Relaxed structures: Zn3Sb on amorphous HfO2

The learned potential PET-MAD made the oxide and the electrode by melting and quenching. DFT then relaxed the atoms toward forces of 0.1 eV/Å.

A periodic stack of oxide and electrode (Hf42O84Sb16Zn49), relaxed in r2SCAN:
191
Lattice="10.5 0 0 0 10.5 0 0 0 27.2452" pbc="T T T"
O 8.857 2.964 0.139
Hf 3.885 5.593 0.091
Hf 5.422 0.006 0.367
O 6.96 9.082 0.845
O 1.224 2.072 0.881
Hf 6.896 6.944 0.967
O 0.138 7.641 1.104
O 0.61 4.57 1.536
O 5.511 5.591 1.491
O 9.017 0.652 1.577
O 3.369 4.171 1.599
O 3.104 6.751 1.624
O 1.848 9.823 1.647
O 4.589 9.368 1.824
Hf 10.335 9.54 1.935
O 5.998 1.012 2.123
O 8.516 6.331 2.191
Hf 1.911 3.138 2.51
Hf 10.468 6.152 2.513
Hf 3.035 8.557 2.727
O 6.506 7.555 2.898
Hf 6.751 9.55 2.978
Hf 4.242 5.342 3.061
O 8.844 8.787 3.141
Hf 9.069 1.794 3.334
O 2.917 1.627 3.469
O 1.133 7.57 3.511
O 0.039 0.22 3.625
Hf 4.924 1.623 3.704
O 0.271 2.958 3.675
O 5.259 3.685 3.708
O 4.114 7.155 4.05
O 2.525 4.583 4.071
O 7.811 0.507 4.156
O 7.978 3.295 4.152
Hf 8.06 7.023 4.233
O 9.646 5.551 4.319
O 5.224 10.203 4.311
O 2.447 9.513 4.553
Hf 1.421 0.904 5.032
O 6.499 6.002 5.129
O 7.233 8.772 5.061
Hf 9.124 9.906 5.386
O 9.835 1.679 5.491
Hf 9.614 3.808 5.487
Hf 6.371 3.867 5.492
O 9.685 7.906 5.503
Hf 1.251 8.088 5.471
O 5.742 1.887 5.59
Hf 4.667 6.897 5.939
O 2.324 2.392 6.028
Hf 2.509 4.344 6.12
O 4.555 4.787 6.22
O 2.604 6.751 6.203
O 0.605 9.933 6.197
Hf 6.117 10.207 6.184
O 8.022 4.149 6.64
O 0.574 4.576 6.619
O 5.131 8.598 6.8
O 7.987 10.31 6.955
Zn 0.148 5.112 8.598
Zn 7.984 5.129 8.599
Zn 9.387 7.282 8.568
Sb 5.609 1.168 8.92
Zn 8.68 9.64 8.852
Sb 0.089 1.049 9.207
Sb 2.892 5.183 9.265
Zn 7.037 7.557 9.261
Zn 1.036 7.352 9.621
Zn 6.705 3.402 9.842
Zn 5.575 5.559 9.751
Sb 2.773 9.287 9.862
Zn 9.359 3.465 9.952
Zn 8.008 1.285 10.364
Zn 4.008 2.903 10.38
Zn 1.34 3.451 10.42
Zn 6.748 9.7 10.528
Zn 4.95 7.889 10.585
Zn 2.083 1.125 11.087
Zn 4.615 0.357 11.275
Zn 2.698 6.634 11.637
Zn 10.098 1.167 11.85
Sb 10.072 7.29 12.005
Zn 5.601 4.006 12.092
Zn 8.121 3.292 12.213
Zn 7.563 5.904 12.394
Zn 1.641 9.306 12.375
Zn 0.276 3.552 12.703
Zn 5.071 6.439 12.671
Zn 7.533 0.306 12.782
Zn 3.689 2.185 12.885
Zn 6.4 8.528 12.895
Zn 9.802 9.631 13.456
Zn 1.276 1.162 13.749
Zn 5.062 0.205 13.852
Sb 3.357 4.675 13.885
Zn 0.907 5.823 13.904
Zn 9.107 4.682 14.184
Zn 9.219 1.58 14.297
Sb 6.518 2.459 14.305
Sb 3.423 8.672 14.352
Zn 7.712 9.333 14.913
Zn 9.917 7.615 14.96
Sb 7.413 6.516 15.192
Zn 3.121 1.661 15.303
Zn 4.742 6.473 15.336
Zn 0.437 3.013 15.37
Zn 0.718 9.962 15.607
Zn 1.652 7.268 15.97
Zn 8.382 3.129 16.165
Zn 4.925 0.198 16.623
Zn 8.644 5.941 17.444
Sb 7.496 9.845 17.484
Sb 3.917 2.764 17.765
Sb 4.575 5.883 17.872
Zn 9.887 8.072 17.934
Sb 0.842 3.186 18.012
Zn 2.947 10.183 18
Zn 6.489 1.75 18.065
Zn 5.088 8.631 18.064
Sb 0.296 0.067 18.198
Sb 2.32 7.465 18.554
Sb 8.185 3.638 18.723
Zn 0.317 5.711 18.705
Zn 6.555 5.787 19.607
O 5.856 1.386 20.024
O 8.428 10.154 20.656
O 0.267 5.188 20.832
Hf 4.346 2.39 20.857
O 3.127 4.152 21.022
O 7.802 6.622 20.951
O 5.705 8.845 21.007
Hf 1.226 3.409 21.145
O 5.327 6.152 21.188
Hf 6.624 0.047 21.269
Hf 10.202 10.447 21.323
O 2.542 1.697 21.4
O 10.327 1.956 21.589
O 1.608 9.718 21.771
O 5.443 3.641 22.043
Hf 9.358 5.982 21.968
O 9.993 8.222 22.105
Hf 6.401 7.509 22.253
O 4.775 0.78 22.356
Hf 4.101 5.304 22.443
O 8.784 4.08 22.637
O 7.332 1.399 22.712
Hf 2.963 0.304 22.905
O 2.376 6.225 22.873
Hf 1.419 7.997 22.864
Hf 7.008 3.291 23.183
O 1.127 3.493 23.171
O 7.091 9.371 23.227
O 9.847 0.21 23.336
O 8.088 6.928 23.577
O 3.188 8.904 23.572
Hf 9.988 2.296 23.727
O 0.044 6.2 23.696
O 5.026 6.924 23.691
O 3.563 4.2 24.106
Hf 9.063 8.805 24.061
Hf 1.586 5.038 24.529
O 0.642 8.676 24.529
Hf 6.716 0.497 24.561
O 2.664 1.174 24.704
O 5.669 2.347 24.654
O 7.179 4.598 24.712
O 8.21 2.199 24.867
O 10.089 4.004 25.046
Hf 8.903 5.799 25.199
Hf 4.164 8.085 25.227
O 8.287 10.105 25.427
Hf 3.856 2.733 25.499
O 5.306 9.802 25.561
O 2.707 6.585 25.738
O 0.22 1.648 25.784
O 9.237 7.698 25.805
O 2.244 3.878 26.225
O 0.359 5.778 26.32
Hf 7.041 3.505 26.381
Hf 0.788 7.813 26.442
O 2.557 9.085 26.356
O 5.061 3.944 26.678
O 5.194 7.086 26.704
Hf 1.867 0.457 26.809
Hf 8.992 0.932 26.791
O 6.838 1.295 26.754
O 7.788 5.457 26.929
Hf 0.285 3.616 26.991
O 3.784 1.216 27.088
O 0.007 9.913 27.083

A periodic stack of oxide and electrode (Hf42O84Sb16Zn49), relaxed in r2SCAN:
191
Lattice="10.5 0 0 0 10.5 0 0 0 27.0008" pbc="T T T"
O 0.779 0.45 0.07
O 4.76 0.735 0.056
O 6.735 8.538 0.054
O 9.41 7.552 0.2
Hf 7.661 10.288 0.335
O 7.271 1.752 0.721
O 1.238 5.285 0.828
Hf 2.612 7.044 0.791
O 3.844 8.73 0.988
O 4.81 3.039 1.24
O 2.673 0.826 1.581
O 4.355 6.247 1.649
O 7.221 6.784 1.722
O 9.804 2.934 1.77
Hf 5.583 8.029 1.767
O 9.066 9.92 1.764
Hf 0.616 1.136 2.006
O 1.324 7.844 1.973
Hf 4.613 1.13 2.096
O 6.311 9.986 2.103
O 6.808 4.38 2.246
Hf 9.898 7.889 2.228
Hf 7.924 2.772 2.641
Hf 0.526 4.453 2.597
O 9.502 5.884 2.591
Hf 4.662 4.495 2.656
O 1.383 2.646 3.092
O 2.621 4.939 3.27
O 6.431 1.555 3.576
O 4.07 2.635 3.644
Hf 7.565 5.948 3.606
O 0.781 10.397 3.556
O 3.983 0.048 3.737
O 8.457 8.167 3.736
O 9.037 1.279 3.764
O 5.835 7.688 3.765
Hf 7.749 10.136 3.797
O 8.41 4.025 4.186
O 0.42 7.59 4.213
O 5.647 5.056 4.347
O 0.637 4.585 4.746
Hf 2.486 3.23 4.816
Hf 2.298 9.807 4.809
O 3.125 7.909 4.881
Hf 1.81 6.283 5.117
Hf 5.02 1.117 5.158
O 6.314 9.995 5.23
Hf 10.289 0.889 5.416
O 1.823 1.424 5.426
O 8.535 6.287 5.487
Hf 5.047 8.339 5.502
O 8.899 9.898 5.53
Hf 9.697 7.986 5.695
O 3.098 4.938 5.909
O 3.885 10.115 6.14
O 4.354 2.74 6.151
Hf 8.872 4.319 6.163
O 0.795 9.589 6.154
Hf 5.205 4.764 6.319
O 9.727 2.504 6.43
O 5.391 6.755 6.527
O 7.041 4.031 6.623
O 0.687 6.838 6.643
Zn 0.545 9.981 8.19
Zn 3.759 10.101 8.257
Zn 4.202 2.111 8.424
Zn 10.1 1.757 8.466
Zn 1.44 6.846 8.544
Zn 8.485 9.806 8.574
Sb 6.849 1.407 8.746
Zn 7.793 7.306 8.803
Zn 5.973 9.114 8.837
Zn 9.645 5.291 9.096
Zn 3.898 7.554 9.066
Sb 4.378 4.837 9.177
Zn 2.05 1.098 9.273
Zn 1.637 4.485 9.627
Zn 7.1 4.986 9.61
Zn 10.026 8.229 9.701
Zn 8.661 3.07 10.036
Zn 1.97 8.916 9.957
Zn 0.567 2.566 10.728
Zn 6.047 7.269 10.767
Zn 0.574 6.334 10.954
Sb 5.324 0.9 11.18
Zn 3.134 2.558 11.193
Zn 4.233 8.995 11.222
Zn 8.498 6.377 11.363
Sb 8.67 9.64 11.607
Zn 1.599 0.348 11.774
Sb 4.784 4.837 12.012
Zn 7.46 3.963 12.058
Zn 2.253 7.722 12.339
Zn 9.335 1.941 12.41
Zn 2.079 4.929 12.425
Zn 7.031 8.096 13.064
Zn 6.975 1.002 13.235
Zn 4.626 7.372 13.23
Zn 1.202 2.779 13.384
Sb 0.31 9.248 13.598
Zn 0.413 6.311 13.714
Sb 3.445 1.185 13.89
Sb 8.309 5.753 14.051
Zn 5.388 3.075 14.2
Zn 8.056 3.047 14.323
Zn 3.134 9.056 14.557
Zn 10.067 1.31 14.753
Zn 1.952 4.806 15.012
Sb 4.796 5.559 15.2
Sb 7.047 9.595 15.255
Zn 6.587 1.683 15.956
Zn 2.154 2.307 15.953
Zn 9.618 9.344 15.97
Zn 0.846 6.876 16.158
Zn 8.877 2.979 16.661
Zn 5.211 8.391 16.668
Zn 3.286 4.239 17.126
Sb 0.189 1.198 17.342
Zn 6.621 6.358 17.297
Sb 2.589 8.686 17.287
Sb 4.495 1.865 17.623
Sb 9.151 7.586 17.876
Sb 10.198 4.894 18.027
Zn 4.063 6.501 17.957
Sb 6.847 3.805 18.157
Zn 0.425 9.458 18.837
Zn 2.141 5.263 19.075
Zn 5.999 6.026 19.735
O 6.943 9.9 20.15
O 9.086 2.15 20.156
O 1.926 2.026 20.406
Hf 3.757 1.412 20.598
Hf 8.613 4.197 20.648
O 5.687 2.122 20.739
O 0.492 10.124 20.837
Hf 7.494 1.144 20.917
O 4.901 7.422 20.882
O 5.002 4.793 21.045
O 2.133 5.463 21.06
O 7.62 5.946 21.058
O 3.931 10.085 21.142
Hf 0.23 1.72 21.343
Hf 5.657 9.206 21.435
O 10.422 3.901 21.471
O 9.97 7.083 21.733
Hf 3.793 6.162 21.942
O 7.591 3.164 22.132
O 9.033 0.733 22.341
Hf 5.542 3.441 22.348
Hf 0.34 8.833 22.306
Hf 0.617 5.533 22.444
O 3.871 2.155 22.542
O 6.467 0.335 22.567
O 1.978 7.513 22.609
Hf 8.099 6.889 22.818
O 6.455 8.182 23.075
O 1.024 1.811 23.244
O 3.932 4.505 23.314
O 9.133 5.21 23.348
O 9.102 8.69 23.38
O 6.437 5.08 23.671
O 1.497 4.547 23.936
O 4.263 6.976 23.851
Hf 7.812 0.743 24.013
Hf 2.678 2.812 24.054
O 0.898 9.454 24.211
O 6.539 2.38 24.486
Hf 8.027 3.966 24.536
Hf 2.479 7.798 24.616
O 9.113 2.248 24.672
O 0.484 6.779 24.696
Hf 4.803 5.257 25.039
O 7.998 7.278 25.035
Hf 5.828 8.442 25.036
O 2.533 1.065 25.208
Hf 0.379 1.184 25.191
O 3.943 9.138 25.217
Hf 9.851 8.355 25.341
O 6.652 10.281 25.349
O 4.091 3.385 25.565
O 9.143 10.333 25.675
O 0.976 3.017 25.819
Hf 0.714 4.965 25.876
O 2.842 6.1 25.87
O 9.157 4.927 26.061
O 5.663 6.706 26.13
O 6.631 4.384 26.177
Hf 5.668 2.458 26.439
O 1.729 8.454 26.438
Hf 7.665 6.288 26.8
Hf 2.844 10.293 26.756

A periodic stack of oxide and electrode (Hf42O84Sb16Zn49), relaxed in r2SCAN:
191
Lattice="10.5 0 0 0 10.5 0 0 0 27.0921" pbc="T T T"
O 6.099 0.749 0.005
Hf 0.711 4.413 0.464
Hf 5.804 9.367 0.741
O 9.847 6.179 0.839
O 7.243 2.795 0.896
O 9.806 3.046 1.139
O 7.246 5.505 1.214
O 4.239 2.617 1.341
O 1.815 6.132 1.316
O 9.62 9.201 1.292
Hf 9.978 0.87 1.396
O 7.295 7.934 1.419
O 4.039 10.464 1.449
O 4.357 5.937 1.518
Hf 0.591 7.76 1.724
O 1.825 9.363 1.771
Hf 5.973 1.607 1.982
O 1.999 3.843 2.061
Hf 8.188 4.041 2.261
O 4.957 8.323 2.319
O 6.912 10.328 2.266
O 1.034 1.33 2.524
Hf 6.033 6.591 2.531
Hf 8.378 9.013 2.938
Hf 2.887 2.238 3.006
Hf 2.851 5.509 3.067
Hf 3.389 9.335 3.095
O 9.383 0.255 3.358
O 7.381 2.491 3.379
O 9.682 4.601 3.4
O 2.192 7.566 3.446
O 10.016 7.746 3.449
O 4.791 1.391 3.631
O 6.83 5.093 3.738
O 7.325 7.64 4.025
O 3.802 3.841 4.124
O 2.644 0.411 4.173
O 4.509 6.327 4.22
Hf 0.542 0.736 4.501
O 1.498 2.704 4.633
O 1.608 5.322 4.704
O 4.421 9.117 4.955
Hf 0.918 7.475 5.13
Hf 10.324 4.137 5.212
Hf 5.465 4.541 5.224
O 9.734 2.046 5.401
Hf 7.699 2.051 5.369
Hf 8.008 6.274 5.366
O 0.596 9.433 5.356
O 6.772 0.343 5.473
Hf 4.774 0.681 5.535
O 8.233 4.239 5.727
O 5.837 2.72 5.846
O 9.973 6.217 5.807
Hf 4.416 7.432 6.03
Hf 2.64 3.55 6.122
O 6.192 6.24 6.231
O 2.501 7.371 6.445
O 3.43 1.841 6.497
O 4.045 4.942 6.67
O 0.923 3.872 7.045
Sb 8.503 8.144 7.867
Sb 4.51 9.703 8.272
Sb 8.233 2.205 8.548
Zn 2.444 7.25 8.626
Zn 4.445 5.053 8.697
Zn 0.105 3.483 8.755
Zn 7.136 10.152 8.813
Zn 0.203 8.132 9.296
Zn 4.832 7.368 9.511
Sb 7.302 6.31 9.738
Zn 2.144 9.676 9.696
Zn 6.727 3.635 10.045
Zn 4.321 3.106 10.192
Sb 0.567 5.564 10.432
Zn 5.182 0.73 10.491
Zn 10.348 1.801 10.606
Zn 1.899 3.057 10.723
Zn 8.312 8.696 10.797
Zn 8.057 0.754 10.868
Zn 3.312 5.628 10.97
Zn 10.485 9.88 11.082
Sb 4.013 8.971 11.778
Zn 1.97 0.625 11.9
Zn 5.324 4.481 12.206
Zn 0.089 7.607 12.222
Zn 6.372 2.105 12.416
Zn 7.941 4.361 12.372
Zn 6.93 7.203 12.42
Zn 6.548 9.808 12.351
Zn 3.648 2.425 12.511
Zn 10.497 4.045 12.681
Zn 8.929 2.007 12.855
Zn 4.547 6.578 13.157
Zn 2.129 6.097 13.513
Sb 10.457 10.37 13.827
Zn 3.624 0.44 13.933
Sb 9.036 6.329 14.14
Zn 8.04 9.047 14.237
Zn 6.377 5.285 14.428
Zn 3.29 8.356 14.403
Zn 6.326 0.545 14.555
Sb 2.04 3.578 14.556
Zn 4.904 3.045 14.652
Zn 0.857 7.86 14.746
Zn 7.436 2.839 14.827
Zn 10.017 2.571 15.043
Zn 1.88 10.155 15.649
Sb 5.534 7.406 15.883
Zn 4.607 9.994 16.047
Zn 9.582 4.782 16.286
Zn 1.871 5.445 16.563
Zn 6.071 4.003 16.815
Zn 8.302 7.795 16.816
Zn 6.097 1.36 17.051
Zn 8.395 2.718 17.335
Sb 0.816 7.96 17.405
Zn 0.965 3.274 17.499
Sb 8.432 0.014 17.632
Sb 4.186 5.665 17.73
Sb 1.058 0.686 17.869
Sb 7.923 5.373 18.308
Sb 3.976 0.277 18.509
Zn 0.248 5.525 18.484
Zn 3.302 8.05 18.75
Zn 8.727 9.841 20.12
O 0.553 5.991 20.413
O 3.509 3.737 20.636
O 3.182 7.423 20.69
O 5.973 6.115 20.788
Hf 4.297 1.998 20.905
O 6.286 2.688 20.946
O 0.159 9.588 20.896
O 0.537 2.313 21.033
O 8.58 8.037 21.176
O 5.537 9.232 21.275
Hf 3.933 5.617 21.421
Hf 0.602 4.206 21.494
Hf 7.094 4.556 21.452
Hf 0.109 7.619 21.537
O 8.566 0.805 21.728
O 2.938 0.471 21.787
O 9.113 4.559 21.764
Hf 6.714 7.75 21.844
Hf 3.636 8.966 21.923
Hf 0.105 0.682 22.062
O 2.261 5.141 22.507
Hf 6.981 1.615 22.663
O 5.158 4.592 22.697
O 4.944 1.548 22.799
O 1.596 8.383 22.761
O 4.72 7.295 22.896
O 7.356 5.944 23.064
O 10.182 6.721 23.324
O 7.41 3.427 23.38
O 0.337 3.85 23.463
O 1.241 1.445 23.656
O 7 8.659 23.677
Hf 3.192 0.99 23.901
O 4.153 9.638 23.86
Hf 9.205 4.953 24.013
O 9.777 10.428 23.965
O 3.304 3.076 24.407
Hf 6.044 4.931 24.436
O 7.081 0.804 24.506
Hf 1.926 4.611 24.516
Hf 0.95 7.946 24.73
Hf 5.242 8.208 24.691
O 2.484 6.621 24.875
Hf 8.283 9.621 25.002
O 1.811 9.773 25.027
Hf 0.079 1.518 25.349
O 9.096 2.896 25.264
O 7.828 5.473 25.526
O 5.047 6.295 25.515
O 0.223 5.301 25.58
O 9.445 8.065 25.642
O 5.709 3.339 25.71
O 3.5 0.992 25.969
Hf 7.382 2.107 26.097
O 1.287 2.988 26.134
O 6.801 8.569 26.166
Hf 3.858 2.891 26.447
O 8.863 0.621 26.499
O 2.89 4.69 26.52
O 4.201 8.565 26.577
O 1.597 7.987 26.805
Hf 3.278 6.63 26.883
Hf 8.257 6.839 26.957
Hf 2.502 9.933 26.959
O 0.852 0.642 27.067

A periodic stack of oxide and electrode (Hf42O84Sb16Zn49), relaxed in r2SCAN:
191
Lattice="10.5 0 0 0 10.5 0 0 0 27.1104" pbc="T T T"
O 9.897 0.512 0.007
O 5.136 0.606 0.247
Hf 5.983 4.603 0.161
O 9.43 8.496 0.17
Hf 3.528 7.287 0.284
Hf 3.563 2.156 0.435
O 1.622 1.561 0.714
Hf 7.76 7.329 0.767
O 9.401 3.056 1.093
O 7.596 10.438 1.115
O 9.51 6.15 1.151
O 1.821 6.601 1.302
O 3.59 9.008 1.465
O 5.775 3.088 1.615
O 4.362 5.87 1.569
Hf 7.62 2.045 1.667
O 7.121 5.546 1.808
O 6.049 7.976 1.764
O 1.088 9.69 1.761
Hf 5.489 10.004 1.871
O 3.229 3.577 1.953
Hf 9.598 9.763 2.002
O 3.783 1.082 2.362
Hf 9.35 4.628 2.42
O 8.507 8.148 2.609
Hf 2.447 5.354 2.745
O 9.115 0.963 2.906
O 0.727 4.053 2.965
O 6.284 1.103 3.084
Hf 5.688 6.225 3.113
Hf 2.575 10.152 3.117
O 7.999 3.336 3.205
Hf 4.635 2.882 3.364
O 4.752 9.657 3.825
O 1.478 1.077 4.093
O 3.813 6.52 4.063
O 10.157 9.336 4.146
O 5.888 4.457 4.164
O 8.882 5.611 4.271
O 1.274 6.12 4.327
O 3.061 4.038 4.426
Hf 1.262 2.956 4.629
Hf 8.247 8.038 4.551
O 6.31 7.421 4.658
Hf 9.24 0.815 4.914
O 2.496 8.992 4.891
O 7.706 9.868 4.97
Hf 5.923 0.537 5.109
O 4.541 1.883 5.061
O 9.818 2.787 5.09
Hf 7.694 3.836 5.222
Hf 4.456 8.265 5.388
O 7.498 1.84 5.545
Hf 2.729 5.689 5.825
Hf 0.69 8.833 5.843
Hf 10.264 5.74 5.886
O 9.487 7.645 6.05
O 1.222 4.328 6.263
O 10.298 0.017 6.492
O 5.206 9.705 6.464
O 1.322 7.008 6.649
O 8.717 4.784 6.731
O 4.045 6.893 6.78
Sb 2.678 1.214 7.931
Sb 5.802 3.748 7.853
Zn 10.461 1.27 8.03
Zn 3.216 3.713 8.482
Zn 4.83 10.167 8.624
Zn 8.389 4.931 8.738
Zn 4.102 6.091 8.75
Sb 7.611 9.549 8.946
Zn 6.541 1.706 9.432
Sb 9.091 2.61 9.794
Zn 5.501 8 9.821
Sb 0.242 6.698 9.894
Zn 8.097 7.117 9.941
Zn 1.232 0.497 10.053
Zn 6.273 5.441 10.072
Zn 2.23 4.935 10.448
Zn 3.411 9.296 10.648
Zn 2.831 2.385 10.717
Zn 9.402 0.07 10.978
Zn 0.902 8.881 11.156
Zn 4.778 3.857 11.277
Zn 3.849 6.76 11.305
Sb 5.09 1.005 11.601
Zn 7.233 9.514 11.645
Zn 0.597 2.754 11.711
Zn 0.102 5.142 12.238
Zn 6.979 6.927 12.257
Zn 2.002 0.519 12.446
Zn 9.542 7.484 12.379
Zn 6.84 4.513 12.632
Zn 5.072 8.634 12.677
Zn 2.857 4.962 12.851
Zn 8.939 3.139 13.12
Zn 2.437 8.432 13.108
Zn 8.362 0.589 13.441
Zn 0.006 9.538 13.509
Zn 6.539 2.225 13.618
Zn 8.799 5.633 14.032
Zn 7.689 8.707 13.984
Zn 0.335 1.57 14.079
Zn 5.426 6.453 14.12
Sb 4.556 3.819 14.536
Zn 2.925 1.665 14.623
Sb 1.349 6.384 14.588
Sb 4.022 9.735 14.927
Zn 0.067 3.92 15.249
Zn 6.605 0.277 15.393
Zn 3.744 7.074 15.885
Sb 10.411 9.932 16.219
Sb 7.224 7.43 16.296
Zn 9.939 7.178 16.35
Zn 1.072 1.934 16.525
Zn 8.554 4.799 16.577
Zn 5.834 5.065 16.67
Sb 6.981 2.568 17.039
Zn 2.378 9.754 17.448
Zn 8.729 0.728 17.791
Zn 1.681 7.326 17.788
Zn 1.669 4.077 18.034
Sb 6.195 9.695 17.952
Sb 3.83 5.611 18.263
Sb 10.165 5.622 18.587
Sb 2.556 1.613 18.776
Zn 5.203 1.858 18.844
Zn 3.928 8.367 18.856
O 9.371 1.254 19.588
O 0.58 8.928 20.283
Hf 0.363 0.292 20.633
O 5.963 2.097 20.782
Hf 7.971 1.98 20.969
O 8.147 3.88 20.988
O 4.094 8.176 21.022
O 1.947 5.948 21.164
Hf 0.358 7.223 21.334
O 6.019 5.783 21.356
Hf 4.115 6.147 21.389
O 3.574 4.094 21.49
O 8.804 7.521 21.524
O 6.61 9.823 21.473
O 9.17 0.097 21.806
O 3.64 0.813 21.771
Hf 7.901 5.601 21.997
O 0.153 2.603 22.114
Hf 1.499 4.12 22.082
Hf 4.76 9.686 22.152
Hf 4.662 2.583 22.26
O 10.128 5.387 22.328
O 1.095 0.307 22.561
Hf 7.909 8.974 22.669
O 7.933 1.881 23.028
O 1.091 7.845 23.028
Hf 9.921 1.189 23.477
O 2.842 2.822 23.498
O 3.95 6.46 23.499
O 7.302 7.084 23.471
O 3.325 9.386 23.718
Hf 2.599 0.829 23.801
O 5.507 3.624 23.783
O 8.034 4.6 23.83
O 4.824 1.032 23.86
O 1.509 4.827 23.929
O 5.972 9.1 23.855
Hf 2.485 7.658 24.329
O 8.984 9.878 24.267
Hf 9.964 4.967 24.404
Hf 7.183 2.873 24.632
O 9.555 2.749 24.944
Hf 3.348 4.423 25.044
Hf 6.015 7.188 24.989
O 0.856 0.929 25.055
O 9.984 6.794 25.058
Hf 5.146 10.316 25.42
O 6.995 0.878 25.475
O 4.376 8.319 25.828
O 3.161 0.5 25.897
O 2.382 6.175 25.891
O 4.781 5.783 26.001
Hf 8.337 10.056 26.147
O 2.214 3.298 26.24
O 1.667 8.425 26.228
O 4.647 3.329 26.301
O 6.91 8.634 26.269
O 0.085 4.71 26.389
O 7.176 6.119 26.36
O 7.324 3.296 26.647
Hf 0.236 2.713 26.667
Hf 0.363 6.715 26.822
Hf 1.375 10.345 26.809
